Relaxed structures from a DFT study of these cases:
- a 2-atom W cluster on Ag(111)
- a single W adatom on Ag(111)
- a 3-atom W cluster on Ag(111)
- a 4-atom W cluster on Ag(111)
- a 5-atom W cluster on Ag(111)
- a 6-atom W cluster on Ag(111)

They can include metastable forms and reference structures, such as a clean host or a free molecule. Learned potentials proposed many of the starting structures, and made any amorphous part.

A slab (Ag64W, net moment 5.1 μB), relaxed in r2SCAN+rVV10 with the first 32 atoms held:
65
Lattice="11.5315 0 0 5.7657 9.9866 0 0 0 25.6" pbc="T T F"
Ag 1.441 0.832 2
Ag 4.324 0.832 2
Ag 7.207 0.832 2
Ag 10.09 0.832 2
Ag 2.883 3.329 2
Ag 5.766 3.329 2
Ag 8.649 3.329 2
Ag 11.532 3.329 2
Ag 4.324 5.826 2
Ag 7.207 5.826 2
Ag 10.09 5.826 2
Ag 12.973 5.826 2
Ag 5.766 8.322 2
Ag 8.649 8.322 2
Ag 11.532 8.322 2
Ag 14.414 8.322 2
Ag 2.883 1.664 4.354
Ag 5.766 1.664 4.354
Ag 8.649 1.664 4.354
Ag 11.532 1.664 4.354
Ag 4.324 4.161 4.354
Ag 7.207 4.161 4.354
Ag 10.09 4.161 4.354
Ag 12.973 4.161 4.354
Ag 5.766 6.658 4.354
Ag 8.649 6.658 4.354
Ag 11.532 6.658 4.354
Ag 14.414 6.658 4.354
Ag 7.207 9.154 4.354
Ag 10.09 9.154 4.354
Ag 12.973 9.154 4.354
Ag 15.856 9.154 4.354
Ag 8.65 0 6.686
Ag 11.524 0 6.686
Ag 1.44 2.493 6.668
Ag 4.321 2.496 6.67
Ag 7.201 2.493 6.666
Ag 10.087 2.495 6.668
Ag 5.767 4.994 6.686
Ag 8.646 4.991 6.668
Ag 11.528 4.991 6.668
Ag 14.407 4.994 6.686
Ag 7.204 7.482 6.686
Ag 10.087 7.492 6.666
Ag 12.97 7.483 6.686
Ag 15.853 7.488 6.675
Ag 8.644 9.984 6.67
Ag 11.529 9.984 6.67
Ag 1.446 0.82 9.014
Ag 4.32 0.83 9.009
Ag 7.194 0.819 9.013
Ag 10.087 0.843 9.048
Ag 2.892 3.324 9.014
Ag 5.748 3.324 9.013
Ag 8.595 3.296 8.988
Ag 11.575 3.299 8.992
Ag 4.321 5.826 9.017
Ag 12.958 5.816 9.048
Ag 10.087 5.882 8.987
Ag 5.76 8.318 9.018
Ag 8.64 8.333 9.014
Ag 11.533 8.333 9.014
Ag 14.414 8.318 9.017
Ag 7.217 5.815 9.05
W 10.079 4.166 11.14

A slab (Ag64W, net moment 5.1 μB), relaxed in r2SCAN+rVV10 with the first 32 atoms held:
65
Lattice="11.5315 0 0 5.7657 9.9866 0 0 0 25.6" pbc="T T F"
Ag 1.441 0.832 2
Ag 4.324 0.832 2
Ag 7.207 0.832 2
Ag 10.09 0.832 2
Ag 2.883 3.329 2
Ag 5.766 3.329 2
Ag 8.649 3.329 2
Ag 11.532 3.329 2
Ag 4.324 5.826 2
Ag 7.207 5.826 2
Ag 10.09 5.826 2
Ag 12.973 5.826 2
Ag 5.766 8.322 2
Ag 8.649 8.322 2
Ag 11.532 8.322 2
Ag 14.414 8.322 2
Ag 2.883 1.664 4.354
Ag 5.766 1.664 4.354
Ag 8.649 1.664 4.354
Ag 11.532 1.664 4.354
Ag 4.324 4.161 4.354
Ag 7.207 4.161 4.354
Ag 10.09 4.161 4.354
Ag 12.973 4.161 4.354
Ag 5.766 6.658 4.354
Ag 8.649 6.658 4.354
Ag 11.532 6.658 4.354
Ag 14.414 6.658 4.354
Ag 7.207 9.154 4.354
Ag 10.09 9.154 4.354
Ag 12.973 9.154 4.354
Ag 15.856 9.154 4.354
Ag -0.001 0.001 6.672
Ag 2.877 -0.001 6.674
Ag 1.439 2.49 6.683
Ag 4.319 2.496 6.673
Ag 7.204 2.496 6.677
Ag 10.089 2.496 6.673
Ag 2.884 4.993 6.683
Ag 5.76 4.993 6.674
Ag 8.648 4.993 6.673
Ag 11.525 4.993 6.682
Ag 4.32 7.484 6.672
Ag 7.204 7.488 6.664
Ag 10.087 7.485 6.674
Ag 12.969 7.486 6.674
Ag 11.527 9.984 6.677
Ag 14.412 9.984 6.678
Ag 1.438 0.818 9.048
Ag 4.327 0.84 9.013
Ag 7.203 0.83 9.015
Ag 10.079 0.842 9.014
Ag 2.878 3.327 9.016
Ag 5.756 3.316 9.013
Ag 8.651 3.316 9.014
Ag 11.53 3.327 9.016
Ag 4.331 5.829 9.047
Ag 7.205 5.769 8.995
Ag 10.079 5.827 9.046
Ag 12.97 5.821 9.015
Ag 5.711 8.35 8.989
Ag 8.692 8.345 8.995
Ag 11.54 8.32 9.013
Ag 14.397 8.32 9.013
W 7.191 7.494 11.149

A slab (Ag64W, net moment 5 μB), relaxed in RPBE with the first 32 atoms held:
65
Lattice="11.9102 0 0 5.9551 10.3145 0 0 0 26.4407" pbc="T T F"
Ag 1.488 0.859 2.066
Ag 4.466 0.859 2.066
Ag 7.444 0.859 2.066
Ag 10.421 0.859 2.066
Ag 2.978 3.438 2.066
Ag 5.955 3.438 2.066
Ag 8.933 3.438 2.066
Ag 11.911 3.438 2.066
Ag 4.466 6.017 2.066
Ag 7.444 6.017 2.066
Ag 10.421 6.017 2.066
Ag 13.399 6.017 2.066
Ag 5.955 8.595 2.066
Ag 8.933 8.595 2.066
Ag 11.911 8.595 2.066
Ag 14.887 8.595 2.066
Ag 2.978 1.719 4.497
Ag 5.955 1.719 4.497
Ag 8.933 1.719 4.497
Ag 11.911 1.719 4.497
Ag 4.466 4.298 4.497
Ag 7.444 4.298 4.497
Ag 10.421 4.298 4.497
Ag 13.399 4.298 4.497
Ag 5.955 6.877 4.497
Ag 8.933 6.877 4.497
Ag 11.911 6.877 4.497
Ag 14.887 6.877 4.497
Ag 7.444 9.455 4.497
Ag 10.421 9.455 4.497
Ag 13.399 9.455 4.497
Ag 16.377 9.455 4.497
Ag 8.937 0.002 6.895
Ag 11.904 0.002 6.895
Ag 4.465 2.579 6.877
Ag 7.446 2.58 6.882
Ag 10.421 2.581 6.882
Ag 13.395 2.58 6.883
Ag 5.96 5.16 6.896
Ag 8.934 5.155 6.882
Ag 11.907 5.155 6.882
Ag 14.882 5.16 6.895
Ag 4.466 7.735 6.884
Ag 7.443 7.729 6.896
Ag 10.421 7.732 6.882
Ag 13.398 7.73 6.896
Ag 8.931 10.313 6.877
Ag 11.91 10.313 6.877
Ag 1.498 0.848 9.294
Ag 7.432 0.847 9.294
Ag 4.465 0.859 9.29
Ag 10.421 0.873 9.334
Ag 2.991 3.434 9.294
Ag 5.939 3.434 9.294
Ag 8.882 3.408 9.292
Ag 11.958 3.409 9.294
Ag 4.466 6.02 9.3
Ag 7.457 6.008 9.336
Ag 13.386 6.009 9.335
Ag 10.421 6.075 9.292
Ag 5.951 8.592 9.3
Ag 8.927 8.61 9.294
Ag 11.914 8.61 9.294
Ag 14.89 8.593 9.3
W 10.418 4.299 11.453

A slab (Ag64W, net moment 4.7 μB), relaxed in PBEsol with the first 32 atoms held:
65
Lattice="11.467 0 0 5.7335 9.9307 0 0 0 25.4569" pbc="T T F"
Ag 1.433 0.827 1.989
Ag 4.3 0.827 1.989
Ag 7.167 0.827 1.989
Ag 10.034 0.827 1.989
Ag 2.867 3.31 1.989
Ag 5.734 3.31 1.989
Ag 8.601 3.31 1.989
Ag 11.467 3.31 1.989
Ag 4.3 5.793 1.989
Ag 7.167 5.793 1.989
Ag 10.034 5.793 1.989
Ag 12.901 5.793 1.989
Ag 5.734 8.275 1.989
Ag 8.601 8.275 1.989
Ag 11.467 8.275 1.989
Ag 14.333 8.275 1.989
Ag 2.867 1.655 4.33
Ag 5.734 1.655 4.33
Ag 8.601 1.655 4.33
Ag 11.467 1.655 4.33
Ag 4.3 4.138 4.33
Ag 7.167 4.138 4.33
Ag 10.034 4.138 4.33
Ag 12.901 4.138 4.33
Ag 5.734 6.621 4.33
Ag 8.601 6.621 4.33
Ag 11.467 6.621 4.33
Ag 14.333 6.621 4.33
Ag 7.167 9.103 4.33
Ag 10.034 9.103 4.33
Ag 12.9 9.103 4.33
Ag 15.767 9.103 4.33
Ag 8.604 0.002 6.647
Ag 11.461 0.002 6.647
Ag 1.434 2.481 6.627
Ag 4.299 2.484 6.629
Ag 7.164 2.481 6.627
Ag 10.033 2.483 6.631
Ag 5.738 4.968 6.647
Ag 8.601 4.964 6.631
Ag 11.465 4.964 6.631
Ag 14.328 4.968 6.647
Ag 4.299 7.447 6.636
Ag 7.166 7.441 6.647
Ag 12.899 7.441 6.647
Ag 10.033 7.45 6.627
Ag 8.598 9.929 6.629
Ag 11.468 9.929 6.629
Ag 4.299 0.827 8.945
Ag 8.546 3.278 8.937
Ag 11.518 3.279 8.939
Ag 10.033 5.855 8.936
Ag 1.442 0.816 8.951
Ag 7.156 0.815 8.951
Ag 10.033 0.841 8.992
Ag 2.88 3.307 8.951
Ag 5.718 3.306 8.951
Ag 4.3 5.795 8.956
Ag 7.18 5.784 8.993
Ag 12.886 5.784 8.992
Ag 5.73 8.273 8.956
Ag 8.594 8.289 8.951
Ag 11.471 8.289 8.951
Ag 14.336 8.273 8.956
W 10.028 4.141 11.003

A slab (Ag64W2), relaxed in r2SCAN+rVV10 with the first 32 atoms held:
66
Lattice="11.5315 0 0 5.7657 9.9866 0 0 0 25.6" pbc="T T F"
Ag 1.441 0.832 2
Ag 4.324 0.832 2
Ag 7.207 0.832 2
Ag 10.09 0.832 2
Ag 2.883 3.329 2
Ag 5.766 3.329 2
Ag 8.649 3.329 2
Ag 11.532 3.329 2
Ag 4.324 5.826 2
Ag 7.207 5.826 2
Ag 10.09 5.826 2
Ag 12.973 5.826 2
Ag 5.766 8.322 2
Ag 8.649 8.322 2
Ag 11.532 8.322 2
Ag 14.414 8.322 2
Ag 2.883 1.664 4.354
Ag 5.766 1.664 4.354
Ag 8.649 1.664 4.354
Ag 11.532 1.664 4.354
Ag 4.324 4.161 4.354
Ag 7.207 4.161 4.354
Ag 10.09 4.161 4.354
Ag 12.973 4.161 4.354
Ag 5.766 6.658 4.354
Ag 8.649 6.658 4.354
Ag 11.532 6.658 4.354
Ag 14.414 6.658 4.354
Ag 7.207 9.154 4.354
Ag 10.09 9.154 4.354
Ag 12.973 9.154 4.354
Ag 15.856 9.154 4.354
Ag 14.399 9.978 6.644
Ag 0.017 0.01 6.68
Ag 2.879 0.01 6.693
Ag 5.754 -0.001 6.676
Ag 1.441 2.496 6.689
Ag 4.342 2.494 6.66
Ag 7.226 2.496 6.681
Ag 10.107 2.506 6.679
Ag 5.771 4.996 6.68
Ag 8.653 4.99 6.689
Ag 11.538 4.985 6.692
Ag 14.422 5.01 6.661
Ag 4.333 7.506 6.681
Ag 7.207 7.495 6.689
Ag 10.089 7.49 6.667
Ag 12.967 7.48 6.677
Ag 10.004 0.782 8.934
Ag 2.983 3.386 8.942
Ag 7.178 0.823 9.006
Ag 4.329 0.855 9.047
Ag 5.813 3.343 9.01
Ag 8.67 3.316 9.05
Ag 7.221 5.833 9.021
Ag 12.995 5.817 9.048
Ag 4.36 5.859 9.01
Ag 10.087 5.85 9.015
Ag 5.766 8.347 9.05
Ag 8.668 8.308 9.015
Ag 11.531 8.321 9.012
Ag 14.393 8.301 9.006
Ag 1.489 0.782 9.063
Ag 11.51 3.396 9.06
W 11.335 1.555 11.192
W 1.649 2.623 11.204

A slab (Ag64W2), relaxed in RPBE with the first 32 atoms held:
66
Lattice="11.9102 0 0 5.9551 10.3145 0 0 0 26.4407" pbc="T T F"
Ag 1.488 0.859 2.066
Ag 4.466 0.859 2.066
Ag 7.444 0.859 2.066
Ag 10.421 0.859 2.066
Ag 2.978 3.438 2.066
Ag 5.955 3.438 2.066
Ag 8.933 3.438 2.066
Ag 11.911 3.438 2.066
Ag 4.466 6.017 2.066
Ag 7.444 6.017 2.066
Ag 10.421 6.017 2.066
Ag 13.399 6.017 2.066
Ag 5.955 8.595 2.066
Ag 8.933 8.595 2.066
Ag 11.911 8.595 2.066
Ag 14.887 8.595 2.066
Ag 2.978 1.719 4.497
Ag 5.955 1.719 4.497
Ag 8.933 1.719 4.497
Ag 11.911 1.719 4.497
Ag 4.466 4.298 4.497
Ag 7.444 4.298 4.497
Ag 10.421 4.298 4.497
Ag 13.399 4.298 4.497
Ag 5.955 6.877 4.497
Ag 8.933 6.877 4.497
Ag 11.911 6.877 4.497
Ag 14.887 6.877 4.497
Ag 7.444 9.455 4.497
Ag 10.421 9.455 4.497
Ag 13.399 9.455 4.497
Ag 16.377 9.455 4.497
Ag 0.017 0.012 6.896
Ag 2.962 0.013 6.911
Ag 4.476 2.577 6.873
Ag 7.462 2.575 6.886
Ag 10.44 2.587 6.896
Ag 13.391 2.574 6.906
Ag 11.914 5.138 6.911
Ag 5.957 5.158 6.883
Ag 8.933 5.151 6.895
Ag 14.891 5.166 6.873
Ag 7.438 7.739 6.895
Ag 10.418 7.734 6.871
Ag 13.387 7.721 6.883
Ag 16.383 7.753 6.886
Ag 11.891 10.312 6.882
Ag 14.876 10.308 6.858
Ag 10.334 0.809 9.233
Ag 3.064 3.488 9.239
Ag 7.409 0.847 9.279
Ag 4.465 0.879 9.33
Ag 8.949 3.421 9.332
Ag 5.996 3.45 9.281
Ag 4.497 6.046 9.281
Ag 7.451 6.021 9.299
Ag 10.411 6.043 9.29
Ag 13.416 6.005 9.331
Ag 5.949 8.617 9.332
Ag 8.95 8.573 9.291
Ag 11.905 8.592 9.291
Ag 14.859 8.571 9.279
Ag 1.538 0.794 9.392
Ag 11.877 3.514 9.39
W 11.732 1.619 11.524
W 1.667 2.685 11.536

A slab (Ag64W2), relaxed in PBEsol with the first 32 atoms held:
66
Lattice="11.467 0 0 5.7335 9.9307 0 0 0 25.4569" pbc="T T F"
Ag 1.433 0.827 1.989
Ag 4.3 0.827 1.989
Ag 7.167 0.827 1.989
Ag 10.034 0.827 1.989
Ag 2.867 3.31 1.989
Ag 5.734 3.31 1.989
Ag 8.601 3.31 1.989
Ag 11.467 3.31 1.989
Ag 4.3 5.793 1.989
Ag 7.167 5.793 1.989
Ag 10.034 5.793 1.989
Ag 12.901 5.793 1.989
Ag 5.734 8.275 1.989
Ag 8.601 8.275 1.989
Ag 11.467 8.275 1.989
Ag 14.333 8.275 1.989
Ag 2.867 1.655 4.33
Ag 5.734 1.655 4.33
Ag 8.601 1.655 4.33
Ag 11.467 1.655 4.33
Ag 4.3 4.138 4.33
Ag 7.167 4.138 4.33
Ag 10.034 4.138 4.33
Ag 12.901 4.138 4.33
Ag 5.734 6.621 4.33
Ag 8.601 6.621 4.33
Ag 11.467 6.621 4.33
Ag 14.333 6.621 4.33
Ag 7.167 9.103 4.33
Ag 10.034 9.103 4.33
Ag 12.9 9.103 4.33
Ag 15.767 9.103 4.33
Ag 0.015 0.009 6.642
Ag 4.314 2.478 6.62
Ag 7.184 2.48 6.639
Ag 10.049 2.491 6.641
Ag 5.736 4.966 6.638
Ag 8.602 4.959 6.649
Ag 14.337 4.979 6.62
Ag 10.03 7.446 6.625
Ag 12.891 7.435 6.634
Ag 7.163 7.452 6.649
Ag 15.774 7.464 6.639
Ag 11.451 9.928 6.634
Ag 14.316 9.92 6.601
Ag 2.859 0.009 6.653
Ag 12.894 2.479 6.657
Ag 11.471 4.955 6.653
Ag 7.132 0.816 8.94
Ag 9.94 0.773 8.874
Ag 5.778 3.322 8.944
Ag 2.964 3.366 8.883
Ag 4.333 5.825 8.944
Ag 11.463 8.273 8.947
Ag 14.307 8.251 8.94
Ag 1.485 0.762 9.025
Ag 4.301 0.847 8.986
Ag 8.616 3.294 8.992
Ag 11.436 3.388 9.023
Ag 7.176 5.798 8.958
Ag 10.025 5.819 8.952
Ag 12.919 5.783 8.987
Ag 5.728 8.297 8.991
Ag 8.618 8.255 8.952
W 11.277 1.548 11.084
W 1.626 2.598 11.097

A slab (Ag64W3), relaxed in r2SCAN+rVV10 with the first 32 atoms held:
67
Lattice="11.5315 0 0 5.7657 9.9866 0 0 0 25.6" pbc="T T F"
Ag 1.441 0.832 2
Ag 4.324 0.832 2
Ag 7.207 0.832 2
Ag 10.09 0.832 2
Ag 2.883 3.329 2
Ag 5.766 3.329 2
Ag 8.649 3.329 2
Ag 11.532 3.329 2
Ag 4.324 5.826 2
Ag 7.207 5.826 2
Ag 10.09 5.826 2
Ag 12.973 5.826 2
Ag 5.766 8.322 2
Ag 8.649 8.322 2
Ag 11.532 8.322 2
Ag 14.414 8.322 2
Ag 2.883 1.664 4.354
Ag 5.766 1.664 4.354
Ag 8.649 1.664 4.354
Ag 11.532 1.664 4.354
Ag 4.324 4.161 4.354
Ag 7.207 4.161 4.354
Ag 10.09 4.161 4.354
Ag 12.973 4.161 4.354
Ag 5.766 6.658 4.354
Ag 8.649 6.658 4.354
Ag 11.532 6.658 4.354
Ag 14.414 6.658 4.354
Ag 7.207 9.154 4.354
Ag 10.09 9.154 4.354
Ag 12.973 9.154 4.354
Ag 15.856 9.154 4.354
Ag 8.613 4.973 6.631
Ag 11.562 4.973 6.632
Ag 10.088 7.526 6.632
Ag 5.78 0.025 6.657
Ag 11.526 0.002 6.688
Ag 1.453 2.468 6.657
Ag 4.322 2.495 6.68
Ag 7.222 2.518 6.711
Ag 10.063 2.508 6.701
Ag 5.732 4.993 6.657
Ag 14.384 4.994 6.711
Ag 4.328 7.489 6.688
Ag 7.229 7.504 6.702
Ag 12.973 7.461 6.702
Ag 8.659 9.959 6.711
Ag 14.411 9.98 6.688
Ag 10.086 5.822 8.746
Ag 1.468 0.774 9.019
Ag 4.328 0.833 9.028
Ag 10.086 0.833 9.032
Ag 7.235 0.884 9.019
Ag 11.587 3.237 8.966
Ag 2.878 3.318 9.027
Ag 5.755 3.331 9.027
Ag 4.257 5.824 9.019
Ag 7.097 5.815 8.963
Ag 5.764 8.317 9.032
Ag 14.408 8.319 9.032
Ag 11.574 8.416 8.963
Ag 8.671 3.382 9.248
Ag 12.908 5.819 9.247
Ag 8.68 8.269 9.25
W 10.718 4.647 11.194
W 8.748 5.867 11.195
W 10.788 6.962 11.194

A slab (Ag64W3), relaxed in r2SCAN+rVV10 with the first 32 atoms held:
67
Lattice="11.5315 0 0 5.7657 9.9866 0 0 0 25.6" pbc="T T F"
Ag 1.441 0.832 2
Ag 4.324 0.832 2
Ag 7.207 0.832 2
Ag 10.09 0.832 2
Ag 2.883 3.329 2
Ag 5.766 3.329 2
Ag 8.649 3.329 2
Ag 11.532 3.329 2
Ag 4.324 5.826 2
Ag 7.207 5.826 2
Ag 10.09 5.826 2
Ag 12.973 5.826 2
Ag 5.766 8.322 2
Ag 8.649 8.322 2
Ag 11.532 8.322 2
Ag 14.414 8.322 2
Ag 2.883 1.664 4.354
Ag 5.766 1.664 4.354
Ag 8.649 1.664 4.354
Ag 11.532 1.664 4.354
Ag 4.324 4.161 4.354
Ag 7.207 4.161 4.354
Ag 10.09 4.161 4.354
Ag 12.973 4.161 4.354
Ag 5.766 6.658 4.354
Ag 8.649 6.658 4.354
Ag 11.532 6.658 4.354
Ag 14.414 6.658 4.354
Ag 7.207 9.154 4.354
Ag 10.09 9.154 4.354
Ag 12.973 9.154 4.354
Ag 15.856 9.154 4.354
Ag 7.186 2.485 6.641
Ag 10.12 2.484 6.642
Ag 8.653 5.025 6.642
Ag 2.887 0.002 6.671
Ag 5.775 0.002 6.684
Ag 8.655 0.014 6.705
Ag 11.529 0.005 6.689
Ag 4.334 2.504 6.687
Ag 12.975 2.503 6.685
Ag 2.887 4.999 6.689
Ag 5.779 4.989 6.705
Ag 11.526 4.992 6.705
Ag 4.327 7.491 6.689
Ag 7.209 7.488 6.686
Ag 10.095 7.485 6.688
Ag 12.98 7.492 6.689
Ag 8.653 3.331 8.784
Ag 1.456 0.831 9.019
Ag 4.322 0.831 9.018
Ag 2.893 3.331 9.016
Ag 4.333 5.828 9.038
Ag 12.977 5.828 9.038
Ag 5.772 8.33 9.018
Ag 8.655 8.335 9.019
Ag 11.535 8.324 9.016
Ag 14.421 8.329 9.038
Ag 7.187 0.815 9.073
Ag 10.12 0.824 9.09
Ag 5.75 3.319 9.088
Ag 11.569 3.32 9.075
Ag 7.21 5.863 9.075
Ag 10.096 5.854 9.091
W 8.626 1.996 11.236
W 7.513 4.024 11.235
W 9.825 3.974 11.236

A slab (Ag64W3), relaxed in r2SCAN+rVV10 with the first 32 atoms held:
67
Lattice="11.5315 0 0 5.7657 9.9866 0 0 0 25.6" pbc="T T F"
Ag 1.441 0.832 2
Ag 4.324 0.832 2
Ag 7.207 0.832 2
Ag 10.09 0.832 2
Ag 2.883 3.329 2
Ag 5.766 3.329 2
Ag 8.649 3.329 2
Ag 11.532 3.329 2
Ag 4.324 5.826 2
Ag 7.207 5.826 2
Ag 10.09 5.826 2
Ag 12.973 5.826 2
Ag 5.766 8.322 2
Ag 8.649 8.322 2
Ag 11.532 8.322 2
Ag 14.414 8.322 2
Ag 2.883 1.664 4.354
Ag 5.766 1.664 4.354
Ag 8.649 1.664 4.354
Ag 11.532 1.664 4.354
Ag 4.324 4.161 4.354
Ag 7.207 4.161 4.354
Ag 10.09 4.161 4.354
Ag 12.973 4.161 4.354
Ag 5.766 6.658 4.354
Ag 8.649 6.658 4.354
Ag 11.532 6.658 4.354
Ag 14.414 6.658 4.354
Ag 7.207 9.154 4.354
Ag 10.09 9.154 4.354
Ag 12.973 9.154 4.354
Ag 15.856 9.154 4.354
Ag 7.224 2.497 6.65
Ag 8.66 0.013 6.653
Ag 4.322 2.49 6.664
Ag 10.112 2.509 6.686
Ag 12.972 2.499 6.693
Ag 5.764 4.992 6.659
Ag 8.635 5.002 6.7
Ag 11.527 4.99 6.687
Ag 14.402 4.986 6.698
Ag 7.182 7.473 6.722
Ag 10.084 7.483 6.691
Ag 12.969 7.491 6.672
Ag 15.855 7.493 6.656
Ag 5.77 9.977 6.698
Ag 8.639 9.983 6.691
Ag 11.529 9.984 6.684
Ag 1.432 0.821 9.044
Ag 4.319 0.79 9.036
Ag 7.211 0.831 8.993
Ag 10.1 0.861 9.022
Ag 2.932 3.237 9.032
Ag 5.835 3.248 8.969
Ag 8.671 3.321 9.021
W 4.326 5.84 9.026
Ag 10.059 5.821 9.039
Ag 12.892 5.889 9.028
Ag 8.603 8.294 9.025
Ag 11.498 8.333 9.036
Ag 14.391 8.424 8.984
Ag 11.541 3.334 9.093
Ag 7.147 5.779 9.125
Ag 5.708 8.305 9.104
W 4.482 4.591 11.014
W 14.78 6.529 11.01
Ag 13.184 4.236 11.262

A slab (Ag64W3), relaxed in RPBE with the first 32 atoms held:
67
Lattice="11.9102 0 0 5.9551 10.3145 0 0 0 26.4407" pbc="T T F"
Ag 1.488 0.859 2.066
Ag 4.466 0.859 2.066
Ag 7.444 0.859 2.066
Ag 10.421 0.859 2.066
Ag 2.978 3.438 2.066
Ag 5.955 3.438 2.066
Ag 8.933 3.438 2.066
Ag 11.911 3.438 2.066
Ag 4.466 6.017 2.066
Ag 7.444 6.017 2.066
Ag 10.421 6.017 2.066
Ag 13.399 6.017 2.066
Ag 5.955 8.595 2.066
Ag 8.933 8.595 2.066
Ag 11.911 8.595 2.066
Ag 14.887 8.595 2.066
Ag 2.978 1.719 4.497
Ag 5.955 1.719 4.497
Ag 8.933 1.719 4.497
Ag 11.911 1.719 4.497
Ag 4.466 4.298 4.497
Ag 7.444 4.298 4.497
Ag 10.421 4.298 4.497
Ag 13.399 4.298 4.497
Ag 5.955 6.877 4.497
Ag 8.933 6.877 4.497
Ag 11.911 6.877 4.497
Ag 14.887 6.877 4.497
Ag 7.444 9.455 4.497
Ag 10.421 9.455 4.497
Ag 13.399 9.455 4.497
Ag 16.377 9.455 4.497
Ag 8.899 5.139 6.843
Ag 11.941 5.137 6.844
Ag 10.422 7.772 6.844
Ag 5.971 0.021 6.875
Ag 11.906 0.003 6.899
Ag 1.498 2.552 6.875
Ag 4.465 2.578 6.892
Ag 7.463 2.604 6.926
Ag 10.397 2.593 6.918
Ag 5.927 5.16 6.875
Ag 14.855 5.16 6.925
Ag 4.471 7.737 6.899
Ag 7.468 7.748 6.918
Ag 13.398 7.708 6.918
Ag 8.944 10.284 6.925
Ag 14.886 10.309 6.899
Ag 10.419 6.015 9.027
Ag 1.519 0.801 9.305
Ag 4.472 0.86 9.315
Ag 7.476 0.914 9.305
Ag 10.421 0.863 9.317
Ag 2.974 3.43 9.314
Ag 5.948 3.442 9.314
Ag 11.967 3.352 9.272
Ag 4.399 6.017 9.305
Ag 7.339 6.007 9.271
Ag 5.957 8.591 9.318
Ag 14.881 8.593 9.318
Ag 11.953 8.688 9.271
Ag 8.964 3.502 9.573
Ag 13.325 6.012 9.572
Ag 8.971 8.533 9.574
W 11.056 4.826 11.541
W 9.069 6.061 11.541
W 11.132 7.164 11.54

A slab (Ag64W3), relaxed in PBEsol with the first 32 atoms held:
67
Lattice="11.467 0 0 5.7335 9.9307 0 0 0 25.4569" pbc="T T F"
Ag 1.433 0.827 1.989
Ag 4.3 0.827 1.989
Ag 7.167 0.827 1.989
Ag 10.034 0.827 1.989
Ag 2.867 3.31 1.989
Ag 5.734 3.31 1.989
Ag 8.601 3.31 1.989
Ag 11.467 3.31 1.989
Ag 4.3 5.793 1.989
Ag 7.167 5.793 1.989
Ag 10.034 5.793 1.989
Ag 12.901 5.793 1.989
Ag 5.734 8.275 1.989
Ag 8.601 8.275 1.989
Ag 11.467 8.275 1.989
Ag 14.333 8.275 1.989
Ag 2.867 1.655 4.33
Ag 5.734 1.655 4.33
Ag 8.601 1.655 4.33
Ag 11.467 1.655 4.33
Ag 4.3 4.138 4.33
Ag 7.167 4.138 4.33
Ag 10.034 4.138 4.33
Ag 12.901 4.138 4.33
Ag 5.734 6.621 4.33
Ag 8.601 6.621 4.33
Ag 11.467 6.621 4.33
Ag 14.333 6.621 4.33
Ag 7.167 9.103 4.33
Ag 10.034 9.103 4.33
Ag 12.9 9.103 4.33
Ag 15.767 9.103 4.33
Ag 5.75 0.026 6.619
Ag 11.463 0.003 6.649
Ag 1.447 2.454 6.62
Ag 4.3 2.482 6.641
Ag 8.567 4.947 6.595
Ag 11.499 4.946 6.596
Ag 5.701 4.966 6.619
Ag 4.305 7.448 6.649
Ag 10.034 7.485 6.596
Ag 14.332 9.926 6.649
Ag 7.182 2.505 6.671
Ag 10.009 2.495 6.663
Ag 14.306 4.967 6.671
Ag 12.901 7.42 6.663
Ag 7.19 7.462 6.663
Ag 8.611 9.905 6.671
Ag 10.032 5.791 8.701
Ag 11.526 3.22 8.91
Ag 7.058 5.784 8.909
Ag 11.513 8.372 8.909
Ag 1.463 0.771 8.961
Ag 4.306 0.831 8.967
Ag 10.033 0.828 8.973
Ag 7.198 0.881 8.961
Ag 2.866 3.301 8.967
Ag 5.725 3.313 8.967
Ag 4.236 5.793 8.961
Ag 5.734 8.273 8.973
Ag 14.331 8.274 8.973
Ag 8.625 3.365 9.189
Ag 12.837 5.787 9.189
Ag 8.634 8.224 9.191
W 10.662 4.61 11.116
W 8.692 5.839 11.116
W 10.741 6.931 11.116

A slab (Ag64W4, net moment 0.1 μB), relaxed in r2SCAN+rVV10 with the first 32 atoms held:
68
Lattice="11.5315 0 0 5.7657 9.9866 0 0 0 25.6" pbc="T T F"
Ag 1.441 0.832 2
Ag 4.324 0.832 2
Ag 7.207 0.832 2
Ag 10.09 0.832 2
Ag 2.883 3.329 2
Ag 5.766 3.329 2
Ag 8.649 3.329 2
Ag 11.532 3.329 2
Ag 4.324 5.826 2
Ag 7.207 5.826 2
Ag 10.09 5.826 2
Ag 12.973 5.826 2
Ag 5.766 8.322 2
Ag 8.649 8.322 2
Ag 11.532 8.322 2
Ag 14.414 8.322 2
Ag 2.883 1.664 4.354
Ag 5.766 1.664 4.354
Ag 8.649 1.664 4.354
Ag 11.532 1.664 4.354
Ag 4.324 4.161 4.354
Ag 7.207 4.161 4.354
Ag 10.09 4.161 4.354
Ag 12.973 4.161 4.354
Ag 5.766 6.658 4.354
Ag 8.649 6.658 4.354
Ag 11.532 6.658 4.354
Ag 14.414 6.658 4.354
Ag 7.207 9.154 4.354
Ag 10.09 9.154 4.354
Ag 12.973 9.154 4.354
Ag 15.856 9.154 4.354
Ag 2.893 0.025 6.648
Ag 7.196 7.478 6.647
Ag 10.127 7.475 6.648
Ag 5.77 0.006 6.676
Ag 8.653 0.008 6.701
Ag 1.444 2.483 6.702
Ag 4.32 2.517 6.67
Ag 7.204 2.504 6.684
Ag 10.092 2.498 6.7
Ag 5.75 4.995 6.667
Ag 8.651 4.995 6.673
Ag 11.542 4.986 6.689
Ag 14.395 5.01 6.692
Ag 4.343 7.505 6.701
Ag 12.99 7.494 6.689
Ag 5.789 9.98 6.72
Ag 8.665 8.321 8.817
Ag 10.122 0.824 9.048
Ag 4.353 0.912 9.017
Ag 7.223 0.859 9.045
Ag 5.755 3.347 9.03
Ag 8.642 3.313 9.042
Ag 11.554 3.307 9.041
Ag 2.871 3.365 9.026
Ag 10.086 5.735 9.004
Ag 4.295 5.832 9.025
Ag 7.159 5.773 9.01
Ag 14.454 8.329 9.041
Ag 11.616 8.381 9.01
Ag 1.476 0.838 9.127
Ag 12.927 5.861 9.118
Ag 5.789 8.305 9.125
W 8.508 6.827 11.224
W 9.882 9.192 11.229
W 10.843 7.053 11.323
W 7.547 8.965 11.313
